Relaxed crystal structures

ScTaO4 (Pc), relaxed in r2SCAN:
{"group": "Pc", "cell": {"a": 5.024, "b": 5.071, "c": 5.174, "beta": 99.08}, "sites": [["Ta", "2a", 0.275, 0.7906, 0.208], ["Sc", "2a", 0.7234, 0.7082, 0.7883], ["O", "2a", 0.0804, 0.0797, 0.3391], ["O", "2a", 0.9416, 0.3998, 0.6631], ["O", "2a", 0.4322, 0.5122, 0.4675], ["O", "2a", 0.5384, 0.9954, 0.5186]]}

ScTaO4 (Pnc2), relaxed in r2SCAN:
{"group": "Pnc2", "cell": {"a": 5.141, "b": 4.782, "c": 5.686}, "sites": [["Ta", "2a", 0, 0, 0.178], ["Sc", "2b", 0.5, 0, 0.824], ["O", "4c", 0.158, 0.262, 0.3877], ["O", "4c", 0.3138, 0.712, 0.6097]]}

ScTaO4 (P21), relaxed in r2SCAN:
{"group": "P2_1", "cell": {"a": 5.011, "b": 5.057, "c": 5.222, "beta": 99.57}, "sites": [["Ta", "2a", 0.2797, 0.041, 0.9554], ["Sc", "2a", 0.7251, 0.9517, 0.5404], ["O", "2a", 0.0516, 0.3035, 0.0842], ["O", "2a", 0.9096, 0.638, 0.3944], ["O", "2a", 0.4388, 0.7527, 0.213], ["O", "2a", 0.545, 0.2362, 0.253]]}

ScTaO4 (P-1), relaxed in r2SCAN:
{"group": "P-1", "cell": {"a": 4.99, "b": 5.109, "c": 5.21, "alpha": 89.58, "beta": 99.68, "gamma": 88.93}, "sites": [["Ta", "2i", 0.2764, 0.0497, 0.2102], ["Sc", "2i", 0.2785, 0.4599, 0.7094], ["O", "2i", 0.0817, 0.3238, 0.3402], ["O", "2i", 0.0553, 0.1625, 0.8487], ["O", "2i", 0.4333, 0.7719, 0.4725], ["O", "2i", 0.4576, 0.7554, 0.9726]]}

ScNbO4 (P-1), relaxed in r2SCAN:
{"group": "P-1", "cell": {"a": 5.002, "b": 5.091, "c": 5.252, "alpha": 88.81, "beta": 99.49, "gamma": 89.09}, "sites": [["Nb", "2i", 0.2719, 0.0519, 0.2131], ["Sc", "2i", 0.2818, 0.4598, 0.7118], ["O", "2i", 0.0767, 0.3137, 0.3489], ["O", "2i", 0.0507, 0.1721, 0.8555], ["O", "2i", 0.434, 0.7679, 0.464], ["O", "2i", 0.4625, 0.7541, 0.9644]]}

ScNbO4 (Pc), relaxed in r2SCAN:
{"group": "Pc", "cell": {"a": 5.019, "b": 5.07, "c": 5.258, "beta": 98.86}, "sites": [["Nb", "2a", 0.275, 0.7918, 0.208], ["Sc", "2a", 0.7258, 0.7087, 0.7799], ["O", "2a", 0.076, 0.0641, 0.3396], ["O", "2a", 0.956, 0.4171, 0.637], ["O", "2a", 0.4456, 0.5242, 0.4518], ["O", "2a", 0.5432, 1.0121, 0.5285]]}
